Relaxed structures from a DFT study of interstitial Ni at the extrinsic stacking fault on (111) in Si (Fd-3m)

They can include metastable forms, forms that only their symmetry keeps from distorting, and reference structures, such as a clean host or a free molecule. Many lattices were held, and may come from another functional. Learned potentials proposed many of the starting structures, and made any amorphous part.

A periodic cell with the fault and a point defect at one site (1 Ni and 240 Si atoms), relaxed in r2SCAN:
241
Lattice="11.54 -6.6626 0 0 13.3252 0 0 0 31.4439" pbc="T T T"
Ni 2.631 1.52 1.266
Si 5.769 -3.33 2.338
Si 9.599 -3.332 2.344
Si 0.018 0.011 2.333
Si 7.712 0.013 2.332
Si 5.779 3.337 2.343
Si 9.621 3.336 2.34
Si 0.001 6.661 2.338
Si 3.867 6.672 2.332
Si 7.701 6.664 2.339
Si 1.914 9.98 2.344
Si 3.868 -0.055 2.378
Si 1.886 3.377 2.378
Si 11.518 -4.432 3.141
Si 5.809 -1.112 3.128
Si 9.621 -1.112 3.127
Si 3.866 2.232 3.138
Si 7.701 2.23 3.126
Si 11.533 2.215 3.129
Si 1.942 5.586 3.129
Si 5.782 5.554 3.127
Si 9.628 5.559 3.122
Si 3.847 8.888 3.127
Si 7.684 8.88 3.129
Si 1.92 12.192 3.141
Si 11.524 -4.446 5.493
Si 5.77 -1.11 5.484
Si 9.611 -1.113 5.483
Si 3.824 2.209 5.483
Si 7.686 2.219 5.482
Si 11.531 2.216 5.485
Si 5.765 5.547 5.482
Si 1.923 5.553 5.485
Si 9.614 5.551 5.48
Si 3.842 8.881 5.483
Si 7.684 8.879 5.484
Si 1.912 12.204 5.493
Si 7.69 -2.225 6.27
Si 11.536 -2.221 6.266
Si 1.907 1.101 6.271
Si 5.76 1.111 6.265
Si 9.608 1.107 6.269
Si 3.842 4.433 6.265
Si 7.69 4.44 6.266
Si 11.53 4.434 6.274
Si 1.918 7.773 6.27
Si 5.763 7.768 6.269
Si 9.605 7.768 6.274
Si 3.844 11.102 6.266
Si 7.689 -2.223 8.624
Si 11.536 -2.221 8.622
Si 1.916 1.108 8.626
Si 5.765 1.11 8.621
Si 9.61 1.108 8.624
Si 3.843 4.44 8.621
Si 7.69 4.44 8.622
Si 11.533 4.438 8.628
Si 1.919 7.772 8.624
Si 5.764 7.77 8.624
Si 9.609 7.77 8.628
Si 3.844 11.103 8.622
Si 9.613 -3.333 9.407
Si 3.842 -0.001 9.406
Si 7.687 -0.002 9.407
Si 11.535 -0.001 9.407
Si 1.919 3.33 9.406
Si 5.766 3.33 9.406
Si 9.61 3.328 9.41
Si 3.842 6.66 9.407
Si 7.687 6.66 9.41
Si 11.534 6.66 9.41
Si 1.92 9.993 9.407
Si 5.766 9.992 9.407
Si 9.613 -3.332 11.76
Si 3.842 -0.001 11.76
Si 7.688 -0.001 11.76
Si 11.535 -0.001 11.76
Si 1.919 3.331 11.76
Si 5.765 3.331 11.76
Si 9.61 3.329 11.762
Si 3.842 6.661 11.76
Si 7.688 6.661 11.762
Si 11.535 6.661 11.762
Si 1.919 9.993 11.76
Si 5.766 9.992 11.76
Si 11.536 -4.443 12.549
Si 5.765 -1.112 12.548
Si 9.612 -1.111 12.548
Si 3.842 2.22 12.547
Si 7.688 2.219 12.549
Si 11.536 2.22 12.548
Si 1.918 5.552 12.548
Si 5.765 5.551 12.549
Si 9.612 5.551 12.549
Si 3.843 8.882 12.548
Si 7.69 8.882 12.548
Si 1.919 12.214 12.549
Si 11.537 -4.443 14.922
Si 5.766 -1.111 14.921
Si 9.613 -1.111 14.921
Si 3.843 2.22 14.921
Si 7.689 2.22 14.922
Si 11.537 2.22 14.921
Si 1.919 5.552 14.921
Si 5.766 5.551 14.922
Si 9.613 5.551 14.923
Si 3.843 8.883 14.921
Si 7.69 8.883 14.921
Si 1.92 12.214 14.922
Si 9.613 -3.332 15.708
Si 3.843 0 15.709
Si 7.689 -0.001 15.708
Si 11.536 -0.001 15.709
Si 1.92 3.331 15.709
Si 5.766 3.331 15.709
Si 9.613 3.33 15.709
Si 3.843 6.662 15.708
Si 7.69 6.662 15.708
Si 11.537 6.662 15.709
Si 1.92 9.993 15.709
Si 5.767 9.993 15.708
Si 9.614 -3.332 18.059
Si 3.844 0 18.06
Si 7.69 -0.001 18.059
Si 11.537 0 18.06
Si 1.921 3.331 18.06
Si 5.767 3.331 18.06
Si 9.614 3.33 18.06
Si 3.844 6.663 18.059
Si 7.691 6.662 18.059
Si 11.538 6.662 18.06
Si 1.921 9.993 18.06
Si 5.768 9.993 18.059
Si 7.691 -2.222 18.846
Si 11.538 -2.221 18.846
Si 1.921 1.11 18.847
Si 5.767 1.11 18.847
Si 9.613 1.109 18.847
Si 3.844 4.442 18.847
Si 7.691 4.441 18.846
Si 11.537 4.441 18.846
Si 1.92 7.772 18.847
Si 5.767 7.772 18.847
Si 9.614 7.773 18.846
Si 3.844 11.104 18.846
Si 9.616 -5.553 21.219
Si 3.845 -2.221 21.22
Si 7.691 -2.222 21.22
Si 11.539 -2.221 21.22
Si 1.922 1.11 21.221
Si 5.769 1.11 21.22
Si 9.614 1.109 21.221
Si 3.845 4.442 21.22
Si 7.693 4.442 21.219
Si 1.921 7.772 21.22
Si 5.768 7.773 21.22
Si -0.001 11.104 21.22
Si 11.539 -6.663 22.008
Si 5.768 -3.332 22.008
Si 9.615 -3.331 22.007
Si 3.846 0 22.009
Si 7.691 -0.001 22.009
Si 11.538 0 22.009
Si 1.922 3.331 22.009
Si 5.769 3.332 22.006
Si 9.616 3.331 22.007
Si 3.845 6.662 22.009
Si 7.693 6.663 22.006
Si 1.922 9.993 22.007
Si 9.616 -3.332 24.359
Si 3.846 -0.001 24.362
Si 7.692 -0.002 24.363
Si 1.922 3.331 24.362
Si 5.772 3.332 24.358
Si 9.617 3.331 24.359
Si -0.001 6.661 24.362
Si 3.845 6.662 24.363
Si 7.694 6.663 24.359
Si 11.538 6.661 24.361
Si 1.923 9.992 24.36
Si 5.769 9.993 24.362
Si 7.693 -4.442 25.144
Si 11.538 -4.443 25.143
Si 5.768 -1.112 25.148
Si 9.616 -1.112 25.146
Si 3.849 2.222 25.141
Si 7.695 2.221 25.142
Si 1.922 5.551 25.148
Si 5.771 5.553 25.142
Si 9.615 5.551 25.145
Si 0 8.883 25.144
Si 3.846 8.883 25.146
Si 1.922 12.213 25.143
Si 7.695 -4.441 27.499
Si 11.538 -4.44 27.498
Si 5.768 -1.113 27.504
Si 9.618 -1.111 27.502
Si 3.865 2.23 27.495
Si 7.699 2.221 27.497
Si 1.921 5.55 27.504
Si 5.774 5.555 27.496
Si 9.615 5.55 27.501
Si 0.003 8.884 27.499
Si 3.848 8.884 27.502
Si 1.925 12.212 27.498
Si 7.694 -2.221 28.286
Si 11.538 -2.224 28.293
Si 1.938 1.119 28.253
Si 5.78 1.11 28.282
Si 9.621 1.11 28.284
Si 3.852 4.449 28.282
Si 7.692 4.44 28.287
Si 1.924 7.772 28.286
Si 5.773 7.775 28.284
Si 9.617 7.771 28.285
Si -0.001 11.105 28.285
Si 3.844 11.103 28.293
Si 7.685 -2.222 30.642
Si 1.885 1.089 30.586
Si 5.779 1.107 30.635
Si 9.62 1.106 30.639
Si 7.683 4.436 30.643
Si 11.526 4.429 30.64
Si 3.849 4.451 30.635
Si 1.919 7.766 30.642
Si 5.768 7.778 30.639
Si 9.599 7.766 30.64
Si 11.522 -2.237 30.651
Si 3.824 11.098 30.651
Si 9.599 -3.342 31.433
Si 3.865 -0.009 31.413
Si 7.699 -0.001 31.421
Si 11.538 -0.011 31.426
Si 5.76 3.325 31.43
Si 9.606 3.323 31.428
Si 1.924 3.353 31.412
Si 11.518 6.65 31.414
Si 3.849 6.668 31.421
Si 7.681 6.657 31.427
Si 1.906 9.984 31.433
Si 5.759 9.997 31.427

A periodic cell with the fault and a point defect at one site (1 Ni and 240 Si atoms), relaxed in r2SCAN:
241
Lattice="11.54 -6.6626 0 0 13.3252 0 0 0 31.4439" pbc="T T T"
Ni 3.127 1.806 1.064
Si 5.769 -3.323 2.341
Si 9.606 -3.332 2.346
Si 0.007 0.004 2.338
Si 7.706 0.009 2.334
Si 9.624 3.335 2.34
Si 0.006 6.658 2.341
Si 3.861 6.67 2.334
Si 7.7 6.668 2.34
Si 1.917 9.986 2.346
Si 3.843 -0.024 2.357
Si 1.9 3.341 2.357
Si 5.787 3.342 2.353
Si 11.527 -4.44 3.133
Si 5.785 -1.097 3.116
Si 9.621 -1.111 3.125
Si 7.707 2.226 3.127
Si 11.538 2.214 3.128
Si 1.942 5.559 3.116
Si 5.781 5.562 3.127
Si 9.624 5.556 3.124
Si 3.848 8.889 3.126
Si 7.686 8.886 3.128
Si 1.918 12.203 3.133
Si 3.881 2.241 3.181
Si 11.526 -4.444 5.486
Si 5.769 -1.111 5.475
Si 9.612 -1.113 5.481
Si 3.828 2.211 5.515
Si 7.689 2.22 5.482
Si 11.534 2.217 5.483
Si 5.767 5.55 5.483
Si 1.922 5.552 5.474
Si 9.614 5.551 5.481
Si 3.842 8.882 5.481
Si 7.686 8.881 5.483
Si 1.915 12.204 5.486
Si 7.689 -2.223 6.266
Si 11.538 -2.22 6.264
Si 1.902 1.099 6.273
Si 5.768 1.106 6.269
Si 9.611 1.107 6.268
Si 3.841 4.443 6.269
Si 7.691 4.441 6.266
Si 11.533 4.436 6.271
Si 1.919 7.771 6.266
Si 5.764 7.77 6.268
Si 9.608 7.77 6.271
Si 3.846 11.103 6.264
Si 7.691 -2.222 8.621
Si 11.538 -2.221 8.62
Si 1.918 1.107 8.627
Si 5.769 1.109 8.624
Si 9.614 1.109 8.623
Si 3.845 4.442 8.624
Si 7.691 4.441 8.622
Si 11.536 4.439 8.625
Si 1.921 7.772 8.621
Si 5.767 7.772 8.623
Si 9.612 7.771 8.625
Si 3.845 11.104 8.62
Si 9.615 -3.331 9.405
Si 3.845 -0.001 9.406
Si 7.692 -0.002 9.408
Si 11.538 -0.001 9.406
Si 1.921 3.331 9.406
Si 5.769 3.331 9.406
Si 9.613 3.329 9.408
Si 3.844 6.662 9.408
Si 7.689 6.661 9.408
Si 11.535 6.66 9.409
Si 1.922 9.993 9.405
Si 5.768 9.993 9.406
Si 9.615 -3.331 11.758
Si 3.845 -0.001 11.759
Si 7.691 -0.001 11.761
Si 11.538 -0.001 11.759
Si 1.921 3.33 11.759
Si 5.768 3.331 11.759
Si 9.614 3.33 11.761
Si 3.844 6.662 11.761
Si 7.69 6.662 11.761
Si 11.537 6.661 11.761
Si 1.922 9.993 11.758
Si 5.768 9.994 11.759
Si 7.692 -4.442 12.547
Si 11.538 -4.442 12.547
Si 5.768 -1.111 12.548
Si 9.615 -1.111 12.547
Si 3.845 2.22 12.546
Si 7.691 2.22 12.548
Si 11.539 2.22 12.547
Si 1.921 5.551 12.547
Si 5.768 5.551 12.548
Si 9.614 5.551 12.548
Si 3.845 8.883 12.547
Si 1.921 12.214 12.547
Si 7.693 -4.441 14.92
Si 1.923 -1.111 14.92
Si 5.769 -1.111 14.921
Si 9.616 -1.11 14.921
Si -0.001 2.221 14.92
Si 3.846 2.221 14.92
Si 7.693 2.221 14.921
Si 1.923 5.552 14.921
Si 5.769 5.552 14.921
Si 9.616 5.552 14.922
Si 0 8.884 14.92
Si 3.846 8.884 14.921
Si 5.769 -3.331 15.708
Si 9.616 -3.331 15.707
Si 0 0 15.707
Si 3.846 0 15.707
Si 7.693 0 15.708
Si 1.923 3.331 15.707
Si 5.769 3.331 15.708
Si 9.616 3.331 15.708
Si -0.001 6.663 15.708
Si 3.846 6.663 15.708
Si 7.692 6.663 15.708
Si 1.923 9.994 15.708
Si 5.77 -3.331 18.059
Si 9.617 -3.33 18.058
Si 0.001 0.001 18.058
Si 3.847 0.001 18.058
Si 7.694 0 18.059
Si 1.924 3.332 18.058
Si 5.77 3.332 18.059
Si 9.617 3.332 18.058
Si 0 6.663 18.059
Si 3.847 6.663 18.059
Si 7.694 6.664 18.059
Si 1.924 9.995 18.058
Si 9.617 -5.551 18.845
Si 3.847 -2.22 18.846
Si 7.694 -2.221 18.846
Si 1.924 1.111 18.846
Si 5.77 1.111 18.846
Si 9.617 1.111 18.846
Si 0.001 4.442 18.845
Si 3.847 4.442 18.845
Si 7.694 4.442 18.845
Si 1.923 7.774 18.846
Si 5.77 7.773 18.846
Si 0.001 11.105 18.845
Si 9.619 -5.551 21.218
Si 3.848 -2.22 21.219
Si 7.695 -2.22 21.219
Si 1.924 1.111 21.22
Si 5.771 1.111 21.219
Si 9.617 1.111 21.219
Si 0.001 4.443 21.219
Si 3.848 4.442 21.219
Si 7.695 4.443 21.218
Si 1.924 7.774 21.219
Si 5.771 7.774 21.219
Si 0.002 11.106 21.218
Si 5.771 -3.331 22.007
Si 9.619 -3.33 22.007
Si 0.001 0.001 22.007
Si 3.848 0.001 22.008
Si 7.694 0.001 22.007
Si 1.925 3.332 22.008
Si 5.772 3.333 22.005
Si 9.619 3.333 22.005
Si 0.001 6.664 22.007
Si 3.847 6.663 22.007
Si 7.696 6.664 22.005
Si 1.925 9.996 22.007
Si 5.772 -3.331 24.36
Si 9.619 -3.33 24.36
Si 0.001 0.001 24.361
Si 3.847 0.001 24.361
Si 7.693 0.001 24.36
Si 1.924 3.332 24.361
Si 5.773 3.334 24.358
Si 9.62 3.333 24.357
Si 0.001 6.664 24.36
Si 3.847 6.663 24.36
Si 7.697 6.665 24.357
Si 1.925 9.996 24.36
Si 7.696 -4.44 25.143
Si 1.924 -1.109 25.146
Si 5.77 -1.11 25.145
Si 9.617 -1.109 25.143
Si 0.002 2.221 25.146
Si 3.851 2.223 25.142
Si 7.698 2.223 25.14
Si 1.923 5.553 25.145
Si 5.774 5.555 25.14
Si 9.618 5.553 25.145
Si 0.003 8.885 25.143
Si 3.848 8.884 25.143
Si 7.699 -4.439 27.498
Si 1.926 -1.103 27.502
Si 5.771 -1.111 27.501
Si 9.618 -1.106 27.497
Si 0.008 2.22 27.502
Si 3.861 2.229 27.497
Si 7.702 2.225 27.493
Si 1.923 5.554 27.501
Si 5.778 5.558 27.493
Si 9.617 5.553 27.501
Si 0.005 8.888 27.498
Si 3.85 8.883 27.497
Si 9.621 -5.552 28.285
Si 7.696 -2.219 28.284
Si 11.538 -2.222 28.283
Si 1.943 1.122 28.284
Si 5.783 1.113 28.275
Si 9.623 1.114 28.283
Si 7.694 4.442 28.287
Si 3.855 4.452 28.274
Si 1.926 7.775 28.284
Si 5.776 7.777 28.283
Si 0.002 11.108 28.285
Si 3.845 11.103 28.283
Si 7.686 -2.22 30.64
Si 11.499 -2.221 30.639
Si 1.9 1.098 30.628
Si 5.787 1.1 30.627
Si 9.623 1.112 30.638
Si 7.679 4.434 30.645
Si 11.526 4.438 30.641
Si 3.846 4.463 30.627
Si 1.92 7.767 30.64
Si 5.774 7.778 30.638
Si 9.606 7.763 30.641
Si 3.826 11.07 30.639
Si 9.595 -3.345 31.435
Si 3.88 -0.046 31.391
Si 7.707 0 31.423
Si 11.538 -0.002 31.429
Si 5.749 3.32 31.434
Si 9.607 3.329 31.428
Si 1.899 3.384 31.39
Si 3.853 6.675 31.424
Si 7.686 6.656 31.428
Si 11.527 6.656 31.425
Si 1.901 9.983 31.435
Si 5.767 9.994 31.429
